Relaxed surfaces of BaLa5Te8 (I-4)

Miller indices refer to the conventional cell with roughly a = 9.8 Å, c = 9.8 Å. A slab's termination, or an adsorbate's site, needn't be the most stable one. Unless it was free, the lattice is the bulk crystal's, which may come from another functional.

A (112) slab (3 Ba, 15 La and 24 Te atoms), relaxed in r2SCAN+rVV10 with the first 17 atoms held:
42
Lattice="8.4515 0 0 0 13.824 0 0 0 27.5564" pbc="T T F"
Te 2.988 12.062 11.702
Te 0.296 0.711 11.9
Te 4.437 2.846 11.877
Te 1.99 8.674 12.404
Te 6.095 8.662 12.407
La 8.383 11.207 12.93
La 4.173 6.053 12.986
Te 1.666 4.066 13.827
La 6.978 2.617 13.919
Te 5.885 13.113 13.915
La 2.799 0.859 13.952
Ba 8.396 6.912 14.441
La 4.17 10.368 14.441
Te 1.605 12.074 15.566
Te 5.787 5.15 15.679
Te 3.095 7.623 15.878
Te 7.236 9.758 15.855
Te 6.195 7.189 8.019
Te 2.014 10.161 8.011
Te 3.267 1.707 8.398
Te 7.718 2.046 8.417
La 5.482 4.216 9.032
La 1.288 13.093 9.093
Te 2.885 6.122 9.836
La 0.102 8.095 9.808
La 4.306 9.161 9.809
Te 7.213 11.075 9.808
Ba 5.606 0.095 10.35
La 1.406 3.37 10.493
Te 7.263 5.172 11.537
Te 4.749 1.68 16.701
Te 0.445 1.813 16.705
La 2.74 4.473 16.891
La 6.976 12.82 16.948
La 5.646 7.708 17.821
La 1.33 9.568 17.759
Te 4.374 10.783 18.049
La 6.791 3.782 18.208
Te 0.2 6.401 18.197
Ba 2.575 13.626 18.559
Te 4.37 5.302 19.512
Te 8.425 11.755 19.549

A (211) slab (3 Ba, 15 La and 24 Te atoms), relaxed in r2SCAN+rVV10 with the first 18 atoms held:
42
Lattice="8.4515 0 0 -0.0559 13.7897 0 0 0 27.7715" pbc="T T F"
Te 5.941 9.582 11.697
Te 1.695 2.696 11.809
Te 7.375 4.994 11.887
Te 3.044 7.14 11.897
Te 0.498 12.952 12.589
Te 4.845 12.956 12.601
La 7.08 1.778 13.045
La 2.855 10.401 13.037
Te 0.352 8.552 13.937
Te 4.515 3.606 13.957
La 1.43 5.263 14.028
Ba 5.653 6.952 14.042
La 2.842 0.891 14.529
La 7.033 11.253 14.574
Te 0.344 2.698 15.684
Te 4.493 9.602 15.796
Te 5.899 0.257 15.884
Te 1.722 11.9 15.875
Te 4.983 11.38 7.973
Te 2.152 5.934 8.536
Te 6.289 6.279 8.58
La 8.371 3.886 9.218
La 4.1 8.575 9.177
Te 6.095 1.658 9.807
Te 1.441 10.475 9.835
Ba 2.964 13.588 9.836
La 6.978 12.149 10.164
La 4.375 4.435 10.61
La 0.096 7.707 10.588
Te 7.636 6.045 16.477
Te 3.45 6 16.943
La 5.633 3.335 16.995
La 1.425 8.722 17.27
La 4.255 12.088 17.853
Te 7.276 10.725 17.988
Te 3.142 1.573 18.115
Ba 0.094 0.144 18.185
La 1.025 4.452 18.499
La 5.79 7.964 18.461
Te 3.38 9.708 19.648
Te 7.119 2.821 19.684
Te 0.131 7.206 19.846

A (121) slab (3 Ba, 15 La and 24 Te atoms), relaxed in r2SCAN+rVV10 with the first 18 atoms held:
42
Lattice="8.4515 0 0 0.0559 13.7897 0 0 0 27.6594" pbc="T T F"
Te 2.446 0.932 11.666
Te 6.729 7.824 11.785
Te 5.309 3.388 11.887
Te 1.138 5.338 11.959
Te 3.607 11.189 12.498
Te 7.954 11.198 12.507
Ba 5.597 0.046 13.002
La 1.418 8.63 12.993
Te 3.958 6.749 13.818
Te 8.206 2 13.906
La 2.811 3.491 14.03
La 7.024 5.22 13.999
La 5.596 9.54 14.497
La 1.424 13.007 14.474
Te 8.099 7.839 15.654
Te 3.875 0.941 15.772
Te 2.511 10.295 15.875
Te 6.791 12.244 15.946
Te 7.901 10.146 7.99
Te 3.713 12.643 8.066
Te 6.296 4.374 8.486
Te 2.203 4.026 8.555
Ba 0.083 6.916 8.806
La 4.341 1.781 9.123
Te 7.022 0.014 9.771
Te 2.811 8.746 9.872
La 5.601 10.736 9.889
La 1.358 11.832 9.891
La 8.355 2.778 10.515
La 4.141 5.935 10.474
Te 5.123 4.336 16.784
Te 0.749 4.228 16.903
La 7.034 1.603 16.982
Ba 2.857 7.044 17.115
La 4.193 12.228 17.842
La 8.47 10.362 17.903
Te 5.442 9.158 18.199
Te 1.174 13.497 18.201
La 2.976 2.34 18.339
La 7.163 6.456 18.266
Te 5.386 0.792 19.598
Te 0.926 7.996 19.767

A (100) slab (3 Ba, 15 La and 24 Te atoms), relaxed in r2SCAN+rVV10 with the first 17 atoms held:
42
Lattice="9.7266 0 0 0 9.775 0 0 0 30.3513" pbc="T T F"
La 1.243 2.43 12.29
Te 0.489 9.009 12.676
Te 1.875 5.622 12.788
La 8.483 6.13 13.505
La 3.62 8.532 13.477
Te 6.739 9.04 14.194
Te 5.352 5.654 14.305
La 6.107 2.458 14.692
Te 2.988 1.741 15.2
Te 9.238 3.258 15.168
Ba 0 0 15.935
La 2.432 4.888 15.935
Te 9.238 6.517 16.701
Te 2.988 8.035 16.669
La 6.107 7.317 17.177
Te 5.352 4.121 17.564
Te 6.739 0.735 17.675
Te 6.098 2.182 8.202
La 3.293 1.229 8.987
La 8.735 3.528 8.991
Te 0.186 0.524 9.105
Te 2.06 4.243 9.137
Te 7.904 6.548 10.147
La 1.232 7.33 10.094
Te 4.29 8.168 10.114
La 7.085 0.02 10.772
Ba 4.99 4.853 10.786
Te 4.344 1.657 11.91
Te 7.833 3.056 11.906
La 3.67 1.268 18.442
La 8.525 3.71 18.426
Te 0.495 0.789 19.024
Te 1.907 4.283 19.329
La 1.175 7.467 19.549
Te 7.821 6.621 19.987
Te 4.356 8.112 20.032
La 7.16 9.722 20.795
Ba 5.08 4.894 20.947
Te 4.3 1.67 21.634
Te 7.979 3.004 21.56
La 1.167 1.915 21.808
Te 0.207 8.827 22.411

A (211) slab (6 Ba, 30 La and 48 Te atoms), relaxed in r2SCAN+rVV10 with the first 36 atoms held:
84
Lattice="13.7898 0 0 0.0685 16.9028 0 0 0 27.762" pbc="T T F"
Te 9.592 2.472 11.697
Te 9.626 10.923 11.697
Te 2.723 6.746 11.809
Te 2.757 15.197 11.809
Te 4.999 1.056 11.887
Te 7.162 5.378 11.897
Te 5.033 9.507 11.887
Te 7.196 13.83 11.897
Te 12.97 3.554 12.601
Te 12.985 7.901 12.589
Te 13.005 12.006 12.601
Te 13.019 16.353 12.589
La 1.784 1.364 13.045
La 10.424 5.554 13.037
La 1.818 9.816 13.045
La 10.458 14.005 13.037
Te 8.584 8.064 13.937
Te 8.619 16.516 13.937
Ba 6.963 2.77 14.042
Te 3.622 3.922 13.957
La 5.291 7 14.028
Ba 6.998 11.222 14.042
Te 3.656 12.373 13.957
La 5.325 15.452 14.028
La 0.914 5.606 14.529
La 0.948 14.058 14.529
La 11.259 1.372 14.574
La 11.293 9.824 14.574
Te 2.731 8.097 15.684
Te 2.765 16.548 15.684
Te 9.618 3.919 15.796
Te 9.652 12.371 15.796
Te 0.267 2.552 15.884
Te 11.928 6.681 15.875
Te 0.301 11.003 15.884
Te 11.962 15.132 15.875
Te 11.273 3.321 7.922
Te 0.732 16.541 7.944
Te 0.589 8.15 8.012
Te 6.202 10.578 8.545
Te 6.234 2.158 8.589
Te 5.843 6.372 8.574
Te 5.89 14.816 8.566
La 3.545 0.079 9.125
La 8.575 4.274 9.156
La 3.526 8.517 9.152
La 8.308 12.795 9.262
Ba 13.516 5.431 9.674
Te 10.471 15.192 9.804
La 12.447 1.284 9.888
Te 10.394 6.937 9.9
Te 1.766 2.638 9.998
Te 1.768 11.139 9.954
Ba 13.806 14.072 9.955
La 12.577 9.692 10.146
La 7.671 8.364 10.538
La 4.482 4.138 10.628
La 7.751 16.807 10.567
La 4.477 12.555 10.67
Te 6.183 5.213 16.47
Te 6.07 13.524 16.851
Te 6.208 0.778 17.009
La 8.889 7.097 17
Te 6.272 9.215 17.048
La 3.441 11.118 17.028
La 8.862 15.479 17.017
La 3.5 2.843 17.32
La 12.133 12.568 17.843
La 12.059 4.121 17.858
Te 10.501 1.229 18.147
Te 1.431 5.279 18.083
Ba 0.103 8.388 18.204
Te 10.677 9.638 18.182
Te 1.547 13.669 18.158
Ba 13.779 16.803 18.214
La 4.084 15.606 18.319
La 4.228 6.915 18.445
La 8.144 11.535 18.366
La 7.795 3.291 18.465
Te 9.809 5.474 19.598
Te 9.833 13.882 19.62
Te 2.942 9.516 19.68
Te 2.652 1.02 19.762
Te 5.109 4.198 19.869

A (231) slab (4 Ba, 20 La and 32 Te atoms), relaxed in r2SCAN+rVV10 with the first 27 atoms held:
56
Lattice="8.4515 0 0 2.9103 21.0541 0 0 0 27.7362" pbc="T T F"
La 1.424 4.934 11.822
Te 8.262 7.774 11.791
Te 11.009 20.69 12.001
Te 3.663 17.063 12.149
La 2.867 9.215 12.195
La 9.925 14.457 12.151
Te 8.01 17.07 12.159
La 7.08 10.918 12.492
Te 4.014 12.453 12.604
Te 2.511 2.005 12.684
Te 6.791 3.906 13.123
Ba 5.709 19.566 13.145
Te 3.931 6.38 13.423
La 5.652 15.066 13.8
Te 5.407 0.26 14.403
La 9.932 18.474 14.434
Te 8.155 13.176 14.613
La 8.464 1.701 14.807
La 7.071 6.943 14.762
Te 9.26 9.549 14.761
Te 5.155 9.556 14.771
La 4.226 3.404 15.103
Te 1.16 4.939 15.216
Te 2.567 15.545 15.295
Te 6.847 17.446 15.735
Ba 2.854 12.052 15.756
Te 3.986 19.92 16.035
Te 3.821 19.314 8.109
Te 2.67 15.32 9.055
Te 3.507 3.66 9.542
La 4.022 12.51 9.534
Te 7.898 3.302 9.571
La 1.584 0.986 9.7
La 5.579 17.056 9.695
Te 7.204 20.055 9.851
Te 5.15 9.544 10.014
La 10.033 18.329 9.996
Ba 5.77 6.021 10.286
Te 9.608 11.47 10.532
Te 6.664 14.022 10.594
La 5.547 1.64 11.211
La 2.784 7.511 16.222
La 7.38 10.955 16.95
Te 5.166 5.69 17.174
Te 5.52 13.881 17.261
La 8.492 15.157 17.27
La 7.129 20.383 17.347
Te 2.229 2.037 17.548
La 4.267 17.014 17.584
Te 6.418 1.803 17.652
Te 8.449 7.955 17.903
Te 9.699 18.257 18.137
Ba 8.231 4.594 18.305
Te 9.476 12.523 18.608
La 3.098 20.873 18.77
Te 5.472 19.028 19.734

A (123) slab (4 Ba, 20 La and 32 Te atoms), relaxed in r2SCAN+rVV10 with the first 27 atoms held:
56
Lattice="8.4515 0 0 2.7985 21.114 0 0 0 27.676" pbc="T T F"
Te 4.465 13.663 11.764
Ba 2.743 16.574 11.832
Te 1.605 0.741 11.964
Te 4.789 4.344 12.103
Te 8.893 4.333 12.108
La 2.73 6.931 12.142
La 9.776 12.257 12.127
La 5.598 10.537 12.492
Te 10.034 19.635 12.684
Te 8.683 8.988 12.75
Te 5.893 17.543 13.108
La 6.971 1.879 13.169
Te 8.585 15.076 13.379
La 6.968 6.391 13.785
Te 4.465 0.086 14.369
Ba 2.743 2.997 14.436
Te 4.403 8.278 14.568
Te 3.24 11.87 14.712
Te 7.587 11.881 14.707
La 5.528 14.468 14.746
La 4.123 19.794 14.732
La 8.397 18.074 15.096
Te 1.583 6.058 15.288
Te 3.031 16.525 15.355
Te 5.893 3.966 15.712
La 1.318 9.417 15.773
Te 8.585 1.5 15.983
Te 0.414 2.053 8.121
Te 1.61 6.027 9.071
Ba 8.582 9.095 9.293
Te 8.88 17.805 9.522
Te 4.827 18.154 9.479
La 7.095 4.414 9.658
La 11.028 20.424 9.677
Te 5.582 1.401 10.012
La 2.65 3.092 9.989
Te 7.531 12.378 10.004
Te 3.105 10.004 10.626
La 6.828 15.629 10.602
Te 5.929 7.453 10.726
La 7.022 19.899 11.228
La 9.768 13.996 16.201
La 4.158 6.312 17.183
Te 7.161 7.565 17.227
Ba 5.303 10.649 17.224
Te 7.374 15.809 17.175
La 5.598 1.014 17.324
La 8.439 4.462 17.609
Te 10.471 19.366 17.569
Te 6.208 19.651 17.607
Te 3.998 13.857 18.001
La 4.495 16.997 17.982
Te 2.991 3.22 18.187
Te 2.774 8.79 18.484
La 1.17 0.575 18.693
Te 7.229 2.405 19.698

A (121) slab (6 Ba, 30 La and 48 Te atoms), relaxed in r2SCAN+rVV10 with the first 36 atoms held:
84
Lattice="13.7898 0 0 -0.0685 16.9028 0 0 0 27.762" pbc="T T F"
Te 0.908 6.009 11.666
Te 0.874 14.46 11.666
Te 7.817 1.754 11.785
Te 7.783 10.205 11.785
Te 3.376 3.156 11.887
Te 3.341 11.607 11.887
Te 5.308 7.335 11.959
Te 5.274 15.787 11.959
Te 11.196 0.543 12.507
Te 11.17 4.89 12.498
Te 11.161 8.994 12.507
Te 11.135 13.341 12.498
Ba 0.034 2.855 13.002
La 8.602 7.068 12.993
Ba 0 11.306 13.002
La 8.567 15.52 12.993
Te 6.731 4.52 13.818
Te 6.696 12.972 13.818
Te 1.999 0.254 13.906
Te 1.965 8.705 13.906
La 5.214 1.448 13.999
La 3.468 5.654 14.03
La 5.18 9.9 13.999
La 3.434 14.106 14.03
La 9.529 2.894 14.497
La 12.979 7.08 14.474
La 9.494 11.345 14.497
La 12.944 15.531 14.474
Te 7.837 0.384 15.654
Te 7.803 8.835 15.654
Te 0.922 4.581 15.772
Te 0.888 13.032 15.772
Te 12.237 1.71 15.946
Te 10.27 5.983 15.875
Te 12.203 10.162 15.946
Te 10.236 14.434 15.875
Te 10.115 0.587 7.988
Te 12.64 4.814 8.053
Te 12.5 13.151 8.122
Te 4.383 2.18 8.501
Te 4.29 10.64 8.468
Te 3.996 6.265 8.573
Te 3.919 14.701 8.56
Ba 6.827 16.827 8.835
Ba 6.663 8.373 8.929
La 1.785 4.092 9.122
La 1.692 12.54 9.16
Te 13.644 9.807 9.695
Te -0.004 1.428 9.752
Te 8.797 5.836 9.778
La 10.743 2.877 9.881
Te 8.688 14.09 9.855
La 11.731 15.577 9.905
La 12.013 6.984 10.147
La 10.69 11.387 10.12
La 2.761 0.097 10.531
La 5.962 4.333 10.505
La 5.872 12.799 10.481
La 2.689 8.591 10.557
Te 4.319 16.044 16.388
Te 4.338 3.343 16.795
Te 4.185 7.721 16.899
Te 4.3 11.818 16.856
La 1.561 9.935 17.004
Ba 7.027 5.583 17.137
Ba 7.056 13.997 17.093
La 1.71 1.315 17.215
La 12.146 4.283 17.838
La 10.292 0.048 17.896
La 10.32 8.476 17.903
La 12.19 12.738 17.863
Te 13.343 15.756 18.095
Te 9.059 2.993 18.162
Te 13.459 7.345 18.186
Te 9.135 11.472 18.237
La 2.291 5.503 18.338
La 6.416 9.747 18.269
La 6.068 1.002 18.404
La 2.401 14.252 18.393
Te 0.672 3.194 19.637
Te 0.857 11.697 19.569
Te 7.959 15.904 19.748
Te 3.346 0.098 19.787
Te 7.971 7.54 19.764

A (431) slab (6 Ba, 30 La and 48 Te atoms), relaxed in r2SCAN+rVV10 with the first 36 atoms held:
84
Lattice="8.4515 0 0 2.6867 28.6871 0 0 0 27.8965" pbc="T T F"
Te 2.988 11.828 11.733
Ba 2.743 18.772 11.825
La 8.397 22.365 11.818
Te 6.039 24.94 12.097
Te 10.386 24.94 12.109
Te 5.885 14.229 12.22
Te 5.893 20.337 12.169
Te 7.18 28.55 12.33
La 2.786 5.094 12.525
Te 4.459 7.861 12.73
Te 1.722 2.049 13.044
La 1.374 9.432 13.259
La 4.114 27.325 13.263
La 4.123 22.755 13.532
Te 5.843 4.108 13.65
Ba 5.597 11.051 13.742
La 2.799 14.644 13.735
Te 4.789 17.219 14.026
Te 8.893 17.219 14.014
Te 8.739 6.509 14.137
Te 8.748 12.617 14.086
Te 10.034 20.83 14.246
La 8.327 26.061 14.441
Te 7.314 0.14 14.647
Te 7.264 23.016 14.961
La 4.229 1.712 15.175
La 6.968 19.605 15.179
La 6.978 15.035 15.449
Te 2.932 25.074 15.567
Ba 8.451 3.331 15.658
La 5.654 6.924 15.652
Te 3.296 9.499 15.931
Te 7.643 9.499 15.943
Te 3.151 4.896 16.003
Te 5.829 27.475 16.053
Te 4.437 13.109 16.163
Te 5.761 27.568 8.023
Ba 3.057 5.503 8.092
Te 5.934 7.342 8.18
Te 2.086 11.723 8.169
La 8.24 9.584 8.339
Te 6.225 12.064 8.372
Te 6.983 23.308 8.81
La 5.692 20.481 9.048
Te 4.788 17.321 9.136
La 4.016 14.056 9.551
La 4.256 25.124 9.615
La 4.308 9.697 9.729
Te 8.562 19.557 9.813
Ba 8.29 26.383 9.757
La 2.659 1.265 10.042
Te 0.606 3.912 10.002
Te 4.863 3.677 10.106
Te 1.674 7.67 10.195
Te 3.122 22.04 10.271
Te 2.754 28.077 10.289
La 8.486 12.737 10.7
Te 9.885 15.565 10.762
La 7.028 6.271 11.169
Te 7.28 9.72 11.27
La 6.994 17.225 11.403
La 7.115 1.817 11.728
La 2.695 18.357 16.337
Te 4.35 21.183 16.669
La 9.827 22.589 16.898
Te 1.641 15.351 17.036
La 1.342 12.054 17.086
La 1.384 7.282 17.153
La 2.805 27.831 17.533
Te 5.634 17.262 17.59
Ba 5.578 24.231 17.726
Te 8.765 19.846 17.888
Te 6.308 1.581 18.05
Te 2.218 1.848 18.063
Te 7.443 5.526 18.073
Te 8.706 25.663 18.054
La 5.272 10.519 18.165
La 4.605 4.249 18.628
Te 7.171 13.141 18.588
La 4.356 14.688 18.796
Te 4.146 7.414 18.917
La 6.793 28.143 18.932
Te 3.019 11.975 19.8
Te 4.347 26.501 19.935

A (501) slab (6 Ba, 30 La and 48 Te atoms), relaxed in r2SCAN+rVV10 with the first 31 atoms held:
84
Lattice="9.775 0 0 -4.8875 24.8028 0 0 0 27.2515" pbc="T T F"
Te 3.258 11.79 11.685
Te 0.735 24.27 11.733
La 6.13 2.666 11.822
Te -1.741 18.213 11.925
Te 5.654 5.894 11.99
Te -0.735 4.513 12.154
Te 1.741 8.388 12.401
La 2.458 5.23 12.517
Ba 0 11.462 12.532
La 3.645 22.696 12.753
La 4.888 9.078 13.012
La -2.458 15.256 13.037
Te 6.517 12.092 13.187
Te 4.121 16.072 13.268
Te 3.258 2.254 13.601
Te 0.735 14.734 13.65
La 1.243 17.933 13.739
Te 8.035 8.678 13.842
Te 0.766 21.161 13.906
Te 4.153 19.78 14.071
Te -3.147 23.655 14.318
Ba 0 1.926 14.449
La -2.43 20.497 14.434
La 3.645 13.16 14.67
La 0 24.345 14.928
La 7.317 5.72 14.954
Te 6.517 2.556 15.104
Te 4.121 6.536 15.184
Te -1.629 17.521 15.518
Te 0.735 5.199 15.567
La 1.243 8.397 15.655
Te 0.41 0.397 7.873
Te -2.86 19.188 8.056
Te 3.46 12.501 8.158
La -3.655 22.183 8.245
Te -0.798 23.56 8.304
Te 6.851 3.009 8.608
Ba 4.674 5.684 8.692
La 2.284 24.577 8.937
Te 1.299 6.414 9.096
La -1.275 16.809 9.229
La 0.151 3.28 9.322
La 2.357 9.736 9.418
Te -0.773 10.266 9.352
Te 3.254 21.523 9.562
Te 5.483 8.911 9.732
La 6.161 12.158 9.894
Te 5.656 15.531 9.914
Te 3.235 2.997 10.058
Te -0.686 13.96 10.256
Te 1.754 17.775 10.282
Ba -0.008 20.874 10.347
La 2.57 14.663 10.585
La 4.922 18.732 10.816
La -1.323 7.537 10.868
La 2.496 0.055 11.026
Te -3.232 21.686 11.339
Te 9.049 0.811 11.398
Te 0.767 11.62 15.645
Te 3.19 24 15.612
Te 6.604 14.166 16.135
Te 4.244 10.263 16.215
La 7.432 11.044 16.286
Ba 4.797 17.065 16.538
La 3.603 3.505 16.572
La -0.01 14.78 16.794
La 2.568 21.124 16.822
Te 1.613 17.994 17.19
Te -0.64 21.974 17.159
Te 8.126 8.042 17.382
Te 5.713 20.335 17.541
La -3.609 23.697 17.55
Te 2.992 14.187 17.742
Te 4.165 0.695 17.912
La 7.338 1.224 18.011
Te 0.659 2.226 17.974
La -1.173 19.178 18.095
Te 6.467 4.437 18.347
Ba 4.994 7.508 18.332
La -0.2 5.46 18.47
La 1.91 11.287 18.47
Te -0.942 12.422 18.931
Te 1.756 8.025 18.982
Te 3.457 23.244 19.244

A (112) slab (3 Ba, 15 La and 24 Te atoms), relaxed in r2SCAN+rVV10 with the first 17 atoms held:
42
Lattice="8.4515 0 0 0 13.824 0 0 0 27.755" pbc="T T F"
Te 2.988 12.062 11.702
Te 0.296 0.711 11.9
Te 4.437 2.846 11.877
Te 1.99 8.674 12.404
Te 6.095 8.662 12.407
La 8.383 11.207 12.93
La 4.173 6.053 12.986
Te 1.666 4.066 13.827
La 6.978 2.617 13.919
Te 5.885 13.113 13.915
La 2.799 0.859 13.952
Ba 8.396 6.912 14.441
La 4.17 10.368 14.441
Te 1.605 12.074 15.566
Te 5.787 5.15 15.679
Te 3.095 7.623 15.878
Te 7.236 9.758 15.855
Te 1.96 10.114 7.993
Te 3.259 1.615 8.389
Te 7.747 1.966 8.386
La 5.375 3.901 9.064
La 1.221 13.05 9.119
Te 3.11 6.19 9.719
Te 7.095 11.003 9.7
La 0.167 8.177 9.967
La 4.154 9.432 10.061
Ba 5.632 0.037 10.404
La 1.436 3.407 10.471
Te 7.291 5.285 11.252
Te 4.61 1.817 16.356
Te 0.451 1.845 16.652
La 2.659 4.519 16.878
La 6.945 12.907 17.246
La 5.649 7.691 17.832
La 1.346 9.559 17.759
Te 4.378 10.732 17.981
Te 0.125 6.334 18.168
La 6.588 3.444 18.343
Ba 2.796 13.731 18.688
Te 4.285 5.349 19.461
Te 0.205 11.669 19.604
Te 5.962 0.796 19.779

A (001) slab (3 Ba, 15 La and 24 Te atoms), relaxed in r2SCAN+rVV10 with the first 17 atoms held:
42
Lattice="9.775 0 0 0 9.775 0 0 0 30.3899" pbc="T T F"
Te 4.121 1.629 12.763
Te 5.654 8.146 12.763
Ba 4.888 4.888 13.252
Te 8.146 4.121 13.741
Te 1.629 5.654 13.741
La 1.243 2.458 14.495
La 8.532 7.317 14.495
Te 8.035 0.735 15.128
Te 1.741 9.04 15.128
La 4.888 0 15.684
Te 4.153 3.147 16.24
Te 5.622 6.628 16.24
La 7.345 3.645 16.872
La 2.43 6.13 16.872
Te 0.766 3.258 17.627
Te 9.009 6.517 17.627
Ba 0 0 18.115
Te 8.565 6.326 8.002
Ba 9.704 9.421 8.325
Te 3.213 9.196 8.918
Te 6.598 0.628 8.953
La 5.95 7.283 9.615
La 3.943 2.427 9.776
Te 3.062 5.584 10.135
Te 6.597 4.088 10.334
La 9.65 5.054 10.767
Te 0.76 1.929 11.114
Te 9.068 8.134 11.461
La 2.474 8.52 11.945
La 7.403 1.29 11.951
Te 6.531 0.728 18.472
Te 3.246 9.048 18.47
La 3.846 2.386 19.573
La 5.939 7.387 19.566
Te 6.656 4.106 20.183
Te 3.127 5.668 20.183
La 0.003 4.889 20.263
La 7.636 1.172 21.336
Te 1.011 1.895 21.282
Te 8.765 7.878 21.288
La 2.14 8.602 21.332
Te 4.888 0 22.045
